Relaxed crystal structures

NdInSb2 (C2221), relaxed in r2SCAN+rVV10:
{"group": "C222_1", "cell": {"a": 4.441, "b": 23.229, "c": 4.405}, "sites": [["Nd", "4b", 0, 0.1418, 0.25], ["Sb", "4b", 0, 0.75, 0.25], ["Sb", "4b", 0, 0.399, 0.25], ["In", "4a", 0.2063, 0, 0]]}

Li3NdSb2 (P-3m1), relaxed in r2SCAN+rVV10:
{"group": "P-3m1", "cell": {"a": 4.58, "c": 7.331}, "sites": [["Nd", "1a", 0, 0, 0], ["Sb", "2d", "1/3", "2/3", 0.2558], ["Li", "2d", "1/3", "2/3", 0.6456], ["Li", "1b", 0, 0, 0.5]]}

NdSb7Te2 (R-3m), relaxed in r2SCAN+rVV10:
{"group": "R-3m", "cell": {"a": 4.318, "c": 58.154}, "sites": [["Nd", "3a", 0, 0, 0], ["Te", "6c", 0, 0, 0.3003], ["Sb", "6c", 0, 0, 0.408], ["Sb", "6c", 0, 0, 0.102], ["Sb", "6c", 0, 0, 0.1965], ["Sb", "3b", 0, 0, 0.5]]}

NdSb4Te4 (P-3m1), relaxed in r2SCAN+rVV10:
{"group": "P-3m1", "cell": {"a": 4.398, "c": 17.684}, "sites": [["Nd", "1a", 0, 0, 0], ["Te", "2d", "1/3", "2/3", 0.108], ["Sb", "2d", "1/3", "2/3", 0.7675], ["Te", "2c", 0, 0, 0.3196], ["Sb", "2d", "1/3", "2/3", 0.4586]]}

NdSn4Sb5 (R-3m), relaxed in r2SCAN+rVV10:
{"group": "R-3m", "cell": {"a": 4.362, "c": 53.877}, "sites": [["Nd", "3a", 0, 0, 0], ["Sb", "6c", 0, 0, 0.297], ["Sn", "6c", 0, 0, 0.401], ["Sb", "6c", 0, 0, 0.1037], ["Sn", "6c", 0, 0, 0.1999], ["Sb", "3b", 0, 0, 0.5]]}

NdSn2Sb2 (Fmmm), relaxed in r2SCAN+rVV10:
{"group": "Fmmm", "cell": {"a": 6.154, "b": 6.162, "c": 30.369}, "sites": [["Nd", "8i", 0, 0, 0.1667], ["Sn", "16m", 0, 0.244, 0.0516], ["Sb", "8f", 0.25, 0.25, 0.25], ["Sb", "8i", 0, 0, 0.3642]]}

NdSn2Sb2 (P4/nmm), relaxed in r2SCAN+rVV10:
{"group": "P4/nmm", "origin": 2, "cell": {"a": 4.395, "c": 14.804}, "sites": [["Nd", "2c", 0.25, 0.25, 0.1697], ["Sb", "2a", 0.75, 0.25, 0], ["Sb", "2c", 0.25, 0.25, 0.7769], ["Sn", "4f", 0.75, 0.25, 0.3918]]}

NdSnSb3 (C2/m), relaxed in r2SCAN+rVV10:
{"group": "C2/m", "cell": {"a": 6.31, "b": 6.127, "c": 15.001, "beta": 93.27}, "sites": [["Nd", "4i", 0.278, 0, 0.1699], ["Sb", "4i", 0.7893, 0, 0.2271], ["Sb", "4g", 0, 0.2467, 0], ["Sn", "4i", 0.6468, 0, 0.4051], ["Sb", "4i", 0.186, 0, 0.4021]]}

NdPbSb3 (C2/m), relaxed in r2SCAN+rVV10:
{"group": "C2/m", "cell": {"a": 6.235, "b": 6.308, "c": 15.559, "beta": 99.64}, "sites": [["Nd", "4i", 0.3042, 0, 0.1649], ["Sb", "4i", 0.8318, 0, 0.217], ["Sb", "4g", 0, 0.252, 0], ["Pb", "4i", 0.6965, 0, 0.4094], ["Sb", "4i", 0.1645, 0, 0.3722]]}

NdPbSb3 (Aem2), relaxed in r2SCAN+rVV10:
{"group": "Aem2", "cell": {"a": 15.259, "b": 6.296, "c": 6.297}, "sites": [["Nd", "4c", 0.1638, 0.25, 0.24], ["Sb", "4a", 0, 0, 0.0034], ["Sb", "4c", 0.2167, 0.25, 0.7441], ["Pb", "4c", 0.4072, 0.25, 0.5191], ["Sb", "4c", 0.3722, 0.25, 0.0043]]}

NdPb4Sb4 (P-3m1), relaxed in r2SCAN+rVV10:
{"group": "P-3m1", "cell": {"a": 4.483, "c": 16.994}, "sites": [["Nd", "1a", 0, 0, 0], ["Sb", "2d", "1/3", "2/3", 0.1094], ["Pb", "2d", "1/3", "2/3", 0.788], ["Sb", "2c", 0, 0, 0.3388], ["Pb", "2d", "1/3", "2/3", 0.4279]]}

NdPb5Sb4 (R-3m), relaxed in r2SCAN+rVV10:
{"group": "R-3m", "cell": {"a": 4.429, "c": 57.669}, "sites": [["Nd", "3a", 0, 0, 0], ["Sb", "6c", 0, 0, 0.3005], ["Pb", "6c", 0, 0, 0.3964], ["Sb", "6c", 0, 0, 0.1013], ["Pb", "6c", 0, 0, 0.2043], ["Pb", "3b", 0, 0, 0.5]]}

NdSn4Sb4 (P-3m1), relaxed in r2SCAN+rVV10:
{"group": "P-3m1", "cell": {"a": 4.366, "c": 16.539}, "sites": [["Nd", "1a", 0, 0, 0], ["Sb", "2d", "1/3", "2/3", 0.1179], ["Sn", "2d", "1/3", "2/3", 0.7807], ["Sb", "2c", 0, 0, 0.3435], ["Sn", "2d", "1/3", "2/3", 0.4344]]}

NdSn4Sb4 (P-3m1), relaxed in PBEsol:
{"group": "P-3m1", "cell": {"a": 4.338, "c": 16.39}, "sites": [["Nd", "1a", 0, 0, 0], ["Sb", "2d", "1/3", "2/3", 0.1176], ["Sn", "2d", "1/3", "2/3", 0.7801], ["Sb", "2c", 0, 0, 0.3433], ["Sn", "2d", "1/3", "2/3", 0.4357]]}

NdSn4Sb4 (R-3m), relaxed in PBEsol:
{"group": "R-3m", "cell": {"a": 4.338, "c": 48.853}, "sites": [["Nd", "3a", 0, 0, 0], ["Sb", "6c", 0, 0, 0.2932], ["Sn", "6c", 0, 0, 0.0748], ["Sb", "6c", 0, 0, 0.4472], ["Sn", "6c", 0, 0, 0.1875]]}

NdSn3Sb5 (P3m1), relaxed in PBEsol:
{"group": "P3m1", "cell": {"a": 4.382, "c": 16.126}, "sites": [["Nd", "1a", 0, 0, 0], ["Sb", "1b", "1/3", "2/3", 0.1204], ["Sn", "1c", "2/3", "1/3", 0.2177], ["Sb", "1a", 0, 0, 0.345], ["Sb", "1b", "1/3", "2/3", 0.4383], ["Sn", "1c", "2/3", "1/3", 0.5655], ["Sb", "1a", 0, 0, 0.6569], ["Sn", "1b", "1/3", "2/3", 0.7807], ["Sb", "1c", "2/3", "1/3", 0.8835]]}

NdSn5Sb4 (R-3m), relaxed in PBEsol:
{"group": "R-3m", "cell": {"a": 4.316, "c": 54.828}, "sites": [["Nd", "3a", 0, 0, 0], ["Sb", "6c", 0, 0, 0.2975], ["Sn", "6c", 0, 0, 0.3996], ["Sn", "6c", 0, 0, 0.1035], ["Sb", "6c", 0, 0, 0.2006], ["Sn", "3b", 0, 0, 0.5]]}

NdSn4Sb4 (P3m1), relaxed in PBEsol:
{"group": "P3m1", "cell": {"a": 4.337, "c": 16.401}, "sites": [["Nd", "1a", 0, 0, 0], ["Sb", "1b", "1/3", "2/3", 0.119], ["Sn", "1c", "2/3", "1/3", 0.2192], ["Sn", "1a", 0, 0, 0.3446], ["Sb", "1b", "1/3", "2/3", 0.4348], ["Sn", "1c", "2/3", "1/3", 0.5645], ["Sb", "1a", 0, 0, 0.6577], ["Sn", "1b", "1/3", "2/3", 0.779], ["Sb", "1c", "2/3", "1/3", 0.8835]]}

NdPb4Sb4 (P3m1), relaxed in r2SCAN+rVV10:
{"group": "P3m1", "cell": {"a": 4.476, "c": 17.012}, "sites": [["Nd", "1a", 0, 0, 0], ["Sb", "1b", "1/3", "2/3", 0.1134], ["Pb", "1c", "2/3", "1/3", 0.2103], ["Pb", "1a", 0, 0, 0.35], ["Sb", "1b", "1/3", "2/3", 0.4369], ["Pb", "1c", "2/3", "1/3", 0.572], ["Sb", "1a", 0, 0, 0.6651], ["Pb", "1b", "1/3", "2/3", 0.7857], ["Sb", "1c", "2/3", "1/3", 0.8934]]}
